Relaxed structures: Pnma FeB(001) on Pm-3m TbMg(110)

4 cells of FeB(001) on 3 of TbMg(110), with [100] along [1-10]; the film is strained by −2.2% and −2.5% in the plane and +2.6% along its normal. The learned potential PET-MAD placed the film on the substrate, for up to three pairs of terminations. DFT then relaxed up to 6 Å on each side of the interface, with the rest of the substrate held and the rest of the film rigid, and the same atoms of each slab alone.

The interface (48 B, 48 Fe, 15 Mg and 15 Tb atoms), relaxed in r2SCAN+rVV10:
126
Lattice="0 5.3577 0 -11.3655 0 0 0 0 38.4" pbc="T T F"
Mg -9.473 2.669 7.017
Mg -5.684 2.669 7.017
Mg -1.896 2.669 7.017
Tb -7.578 5.347 7.175
Tb -3.789 5.347 7.175
Tb -0.001 5.347 7.175
Tb -7.582 2.677 9.69
Tb -3.793 2.677 9.69
Tb -0.005 2.677 9.69
Mg -9.472 0 9.777
Mg -5.683 0 9.777
Mg -1.895 0 9.777
Tb -7.577 0 12.411
Tb -3.789 0 12.411
Tb 0 0 12.411
Mg -9.471 2.679 12.411
Mg -5.683 2.679 12.411
Mg -1.894 2.679 12.411
Tb -7.549 2.665 14.951
Tb -3.82 2.665 14.951
Tb -0.002 2.665 15.135
Mg -5.684 5.337 15.271
Mg -9.421 5.339 15.354
Mg -1.949 5.339 15.355
Mg -5.686 2.701 17.624
Mg -9.134 2.724 17.673
Mg -2.236 2.723 17.674
Tb -7.409 0 18.215
Tb -0.001 0.044 18.23
Tb -3.962 5.357 18.215
B -5.687 3.95 19.826
B -8.59 3.875 19.947
B -2.784 3.874 19.948
Fe -7.146 2.386 19.954
Fe -4.227 2.386 19.954
Fe -10.016 2.328 20.071
Fe -1.358 2.327 20.071
B -0.004 3.824 20.153
B -7.119 4.34 20.75
B -4.254 4.34 20.751
Fe -8.56 0.489 20.941
Fe -5.687 0.511 20.876
Fe -2.814 0.488 20.941
B -9.952 4.342 20.863
B -1.421 4.342 20.864
Fe -0.004 0.468 21.051
B -7.107 1.633 22.003
B -4.267 1.633 22.003
Fe -8.518 3.186 22.021
Fe -5.687 3.201 21.965
Fe -2.856 3.186 22.021
B -9.949 1.632 22.083
B -1.425 1.632 22.083
Fe -0.004 3.174 22.112
B -5.687 1.258 22.949
B -8.514 1.25 22.986
B -2.86 1.25 22.987
B -0.004 1.237 23.038
Fe -9.936 5.061 23.028
Fe -7.099 5.066 22.98
Fe -4.274 5.066 22.98
Fe -1.438 5.061 23.028
Fe -9.933 2.405 24.095
Fe -7.096 2.409 24.06
Fe -4.278 2.409 24.061
Fe -1.441 2.405 24.095
B -8.519 3.933 24.109
B -5.687 3.939 24.1
B -2.855 3.933 24.109
B -0.004 3.929 24.127
B -9.949 4.325 25.048
B -7.107 4.325 25.048
B -4.266 4.325 25.048
B -1.425 4.325 25.048
Fe -8.528 0.496 25.066
Fe -5.687 0.496 25.066
Fe -2.845 0.496 25.066
Fe -0.004 0.496 25.066
B -9.949 1.646 26.178
B -7.107 1.646 26.178
B -4.266 1.646 26.178
B -1.425 1.646 26.178
Fe -8.528 3.175 26.16
Fe -5.687 3.175 26.16
Fe -2.845 3.175 26.16
Fe -0.004 3.175 26.16
B -8.528 1.264 27.134
B -5.687 1.264 27.134
B -2.845 1.264 27.134
B -0.004 1.264 27.134
Fe -9.949 5.092 27.153
Fe -7.107 5.092 27.153
Fe -4.266 5.092 27.153
Fe -1.425 5.092 27.153
Fe -9.949 2.413 28.246
Fe -7.107 2.413 28.246
Fe -4.266 2.413 28.246
Fe -1.425 2.413 28.246
B -8.528 3.942 28.265
B -5.687 3.942 28.265
B -2.845 3.942 28.265
B -0.004 3.942 28.265
Fe -8.528 0.496 29.239
Fe -5.687 0.496 29.239
Fe -2.845 0.496 29.239
Fe -0.004 0.496 29.239
B -9.949 4.325 29.221
B -7.107 4.325 29.221
B -4.266 4.325 29.221
B -1.425 4.325 29.221
Fe -8.528 3.175 30.333
Fe -5.687 3.175 30.333
Fe -2.845 3.175 30.333
Fe -0.004 3.175 30.333
B -9.949 1.646 30.352
B -7.107 1.646 30.352
B -4.266 1.646 30.352
B -1.425 1.646 30.352
B -8.528 1.264 31.307
B -5.687 1.264 31.307
B -2.845 1.264 31.307
B -0.004 1.264 31.307
Fe -9.949 5.092 31.326
Fe -7.107 5.092 31.326
Fe -4.266 5.092 31.326
Fe -1.425 5.092 31.326

The strained slab of Pnma FeB(001) alone (48 B and 48 Fe atoms), relaxed in r2SCAN+rVV10:
96
Lattice="0 5.3577 0 -11.3655 0 0 0 0 25.6" pbc="T T F"
Fe -9.949 2.366 7.219
Fe -7.107 2.366 7.219
Fe -4.266 2.366 7.219
Fe -1.425 2.366 7.219
B -8.528 3.868 7.16
B -5.687 3.868 7.16
B -2.845 3.868 7.16
B -0.004 3.868 7.16
B -9.949 4.408 7.8
B -7.107 4.408 7.8
B -4.266 4.408 7.8
B -1.425 4.408 7.8
Fe -8.528 0.448 8.193
Fe -5.687 0.448 8.193
Fe -2.845 0.448 8.193
Fe -0.004 0.448 8.193
Fe -8.528 3.163 9.197
Fe -5.687 3.163 9.197
Fe -2.845 3.163 9.197
Fe -0.004 3.163 9.197
B -9.949 1.613 9.251
B -7.107 1.613 9.251
B -4.266 1.613 9.251
B -1.425 1.613 9.251
B -8.528 1.237 10.193
B -5.687 1.237 10.193
B -2.845 1.237 10.193
B -0.004 1.237 10.193
Fe -9.949 5.036 10.199
Fe -7.107 5.036 10.199
Fe -4.266 5.036 10.199
Fe -1.425 5.036 10.199
Fe -9.949 2.392 11.262
Fe -7.107 2.392 11.262
Fe -4.266 2.392 11.262
Fe -1.425 2.392 11.262
B -8.528 3.909 11.299
B -5.687 3.909 11.299
B -2.845 3.909 11.299
B -0.004 3.909 11.299
B -9.949 4.304 12.235
B -7.107 4.304 12.235
B -4.266 4.304 12.235
B -1.425 4.304 12.235
Fe -8.528 0.475 12.253
Fe -5.687 0.475 12.253
Fe -2.845 0.475 12.253
Fe -0.004 0.475 12.253
Fe -8.528 3.154 13.347
Fe -5.687 3.154 13.347
Fe -2.845 3.154 13.347
Fe -0.004 3.154 13.347
B -9.949 1.625 13.365
B -7.107 1.625 13.365
B -4.266 1.625 13.365
B -1.425 1.625 13.365
B -8.528 1.242 14.321
B -5.687 1.242 14.321
B -2.845 1.242 14.321
B -0.004 1.242 14.321
Fe -9.949 5.071 14.34
Fe -7.107 5.071 14.34
Fe -4.266 5.071 14.34
Fe -1.425 5.071 14.34
Fe -9.949 2.392 15.433
Fe -7.107 2.392 15.433
Fe -4.266 2.392 15.433
Fe -1.425 2.392 15.433
B -8.528 3.921 15.452
B -5.687 3.921 15.452
B -2.845 3.921 15.452
B -0.004 3.921 15.452
Fe -8.528 0.475 16.426
Fe -5.687 0.475 16.426
Fe -2.845 0.475 16.426
Fe -0.004 0.475 16.426
B -9.949 4.304 16.408
B -7.107 4.304 16.408
B -4.266 4.304 16.408
B -1.425 4.304 16.408
B -9.949 1.625 17.539
B -7.107 1.625 17.539
B -4.266 1.625 17.539
B -1.425 1.625 17.539
Fe -8.528 3.154 17.52
Fe -5.687 3.154 17.52
Fe -2.845 3.154 17.52
Fe -0.004 3.154 17.52
B -8.528 1.242 18.494
B -5.687 1.242 18.494
B -2.845 1.242 18.494
B -0.004 1.242 18.494
Fe -9.949 5.071 18.513
Fe -7.107 5.071 18.513
Fe -4.266 5.071 18.513
Fe -1.425 5.071 18.513

The interface (48 B, 48 Fe, 15 Mg and 15 Tb atoms), relaxed in r2SCAN+rVV10:
126
Lattice="0 5.3577 0 -11.3655 0 0 0 0 38.4" pbc="T T F"
Mg -9.473 2.669 6.963
Mg -5.684 2.669 6.963
Mg -1.896 2.669 6.963
Tb -7.578 5.347 7.121
Tb -3.789 5.347 7.121
Tb -0.001 5.347 7.121
Tb -7.582 2.677 9.637
Tb -3.793 2.677 9.637
Tb -0.005 2.677 9.637
Mg -9.472 0 9.723
Mg -5.683 0 9.723
Mg -1.895 0 9.723
Tb -7.577 0 12.357
Tb -3.789 0 12.357
Tb 0 0 12.357
Mg -9.471 2.679 12.357
Mg -5.683 2.679 12.357
Mg -1.894 2.679 12.357
Tb -7.558 2.681 14.891
Tb -3.801 2.681 14.889
Tb -11.363 2.692 15.041
Mg -9.431 0.015 15.336
Mg -1.927 0.014 15.336
Mg -5.678 5.355 15.342
Mg -9.19 2.688 17.57
Mg -5.675 2.697 17.559
Mg -2.162 2.69 17.57
Tb -11.357 5.348 18.247
Tb -7.576 0.029 18.292
Tb -3.772 0.029 18.291
B -5.672 1.602 19.782
Fe -7.072 3.077 19.886
Fe -4.27 3.076 19.885
Fe -9.946 3.229 19.919
Fe -1.397 3.228 19.918
B -8.536 1.786 20.006
B -2.807 1.785 20.005
B -11.354 1.837 20.075
B -8.494 4.414 20.846
B -5.671 4.419 20.798
B -2.849 4.414 20.846
Fe -9.922 0.613 20.855
Fe -1.42 0.613 20.855
B -11.354 4.437 20.89
Fe -7.083 0.609 20.959
Fe -4.259 0.609 20.959
B -7.079 4.03 21.804
B -4.263 4.03 21.804
B -9.923 4.056 21.834
B -1.419 4.055 21.833
Fe -11.354 2.537 21.999
Fe -8.512 2.529 21.98
Fe -5.671 2.492 21.95
Fe -2.83 2.528 21.979
B -9.932 1.334 22.972
B -7.094 1.326 22.989
B -4.248 1.326 22.989
B -1.41 1.334 22.972
Fe -8.515 5.143 22.976
Fe -5.671 5.134 22.968
Fe -2.827 5.143 22.976
Fe -11.354 5.154 22.976
B -11.354 1.71 23.955
B -8.516 1.712 23.951
B -5.671 1.708 23.95
B -2.826 1.712 23.951
Fe -9.93 3.262 23.972
Fe -7.088 3.259 23.96
Fe -4.254 3.259 23.96
Fe -1.412 3.262 23.972
Fe -9.933 0.569 25.026
Fe -7.092 0.569 25.026
Fe -4.251 0.569 25.026
Fe -1.409 0.569 25.026
B -11.354 4.398 25.045
B -8.513 4.398 25.045
B -5.671 4.398 25.045
B -2.83 4.398 25.045
Fe -11.354 2.487 26.019
Fe -8.513 2.487 26.019
Fe -5.671 2.487 26.019
Fe -2.83 2.487 26.019
B -9.933 4.016 26.001
B -7.092 4.016 26.001
B -4.251 4.016 26.001
B -1.409 4.016 26.001
B -9.933 1.337 27.131
B -7.092 1.337 27.131
B -4.251 1.337 27.131
B -1.409 1.337 27.131
Fe -11.354 5.165 27.113
Fe -8.513 5.165 27.113
Fe -5.671 5.165 27.113
Fe -2.83 5.165 27.113
B -11.354 1.719 28.087
B -8.513 1.719 28.087
B -5.671 1.719 28.087
B -2.83 1.719 28.087
Fe -9.933 3.248 28.106
Fe -7.092 3.248 28.106
Fe -4.251 3.248 28.106
Fe -1.409 3.248 28.106
Fe -9.933 0.569 29.2
Fe -7.092 0.569 29.2
Fe -4.251 0.569 29.2
Fe -1.409 0.569 29.2
B -11.354 4.398 29.218
B -8.513 4.398 29.218
B -5.671 4.398 29.218
B -2.83 4.398 29.218
Fe -11.354 2.487 30.192
Fe -8.513 2.487 30.192
Fe -5.671 2.487 30.192
Fe -2.83 2.487 30.192
B -9.933 4.016 30.174
B -7.092 4.016 30.174
B -4.251 4.016 30.174
B -1.409 4.016 30.174
B -9.933 1.337 31.305
B -7.092 1.337 31.305
B -4.251 1.337 31.305
B -1.409 1.337 31.305
Fe -11.354 5.165 31.286
Fe -8.513 5.165 31.286
Fe -5.671 5.165 31.286
Fe -2.83 5.165 31.286

The strained slab of Pnma FeB(001) alone (48 B and 48 Fe atoms), relaxed in r2SCAN+rVV10:
96
Lattice="0 5.3577 0 -11.3655 0 0 0 0 25.6" pbc="T T F"
B -11.361 1.711 7.22
B -8.519 1.711 7.22
B -5.678 1.711 7.22
B -2.837 1.711 7.22
Fe -9.94 3.09 7.183
Fe -7.099 3.09 7.183
Fe -4.257 3.09 7.183
Fe -1.416 3.09 7.183
B -11.361 4.403 8.125
B -8.519 4.403 8.125
B -5.678 4.403 8.125
B -2.837 4.403 8.125
Fe -9.94 0.623 8.183
Fe -7.099 0.623 8.183
Fe -4.257 0.623 8.183
Fe -1.416 0.623 8.183
B -9.94 4.054 9.11
B -7.099 4.054 9.11
B -4.257 4.054 9.11
B -1.416 4.054 9.11
Fe -11.361 2.513 9.218
Fe -8.519 2.513 9.218
Fe -5.678 2.513 9.218
Fe -2.837 2.513 9.218
Fe -11.361 5.169 10.223
Fe -8.519 5.169 10.223
Fe -5.678 5.169 10.223
Fe -2.837 5.169 10.223
B -9.94 1.35 10.288
B -7.099 1.35 10.288
B -4.257 1.35 10.288
B -1.416 1.35 10.288
B -11.361 1.729 11.24
B -8.519 1.729 11.24
B -5.678 1.729 11.24
B -2.837 1.729 11.24
Fe -9.94 3.281 11.229
Fe -7.099 3.281 11.229
Fe -4.257 3.281 11.229
Fe -1.416 3.281 11.229
Fe -9.94 0.572 12.303
Fe -7.099 0.572 12.303
Fe -4.257 0.572 12.303
Fe -1.416 0.572 12.303
B -11.361 4.401 12.322
B -8.519 4.401 12.322
B -5.678 4.401 12.322
B -2.837 4.401 12.322
Fe -11.361 2.49 13.297
Fe -8.519 2.49 13.297
Fe -5.678 2.49 13.297
Fe -2.837 2.49 13.297
B -9.94 4.019 13.278
B -7.099 4.019 13.278
B -4.257 4.019 13.278
B -1.416 4.019 13.278
B -9.94 1.34 14.409
B -7.099 1.34 14.409
B -4.257 1.34 14.409
B -1.416 1.34 14.409
Fe -11.361 5.169 14.39
Fe -8.519 5.169 14.39
Fe -5.678 5.169 14.39
Fe -2.837 5.169 14.39
B -11.361 1.722 15.365
B -8.519 1.722 15.365
B -5.678 1.722 15.365
B -2.837 1.722 15.365
Fe -9.94 3.251 15.383
Fe -7.099 3.251 15.383
Fe -4.257 3.251 15.383
Fe -1.416 3.251 15.383
Fe -9.94 0.572 16.477
Fe -7.099 0.572 16.477
Fe -4.257 0.572 16.477
Fe -1.416 0.572 16.477
B -11.361 4.401 16.495
B -8.519 4.401 16.495
B -5.678 4.401 16.495
B -2.837 4.401 16.495
Fe -11.361 2.49 17.47
Fe -8.519 2.49 17.47
Fe -5.678 2.49 17.47
Fe -2.837 2.49 17.47
B -9.94 4.019 17.451
B -7.099 4.019 17.451
B -4.257 4.019 17.451
B -1.416 4.019 17.451
B -9.94 1.34 18.582
B -7.099 1.34 18.582
B -4.257 1.34 18.582
B -1.416 1.34 18.582
Fe -11.361 5.169 18.563
Fe -8.519 5.169 18.563
Fe -5.678 5.169 18.563
Fe -2.837 5.169 18.563
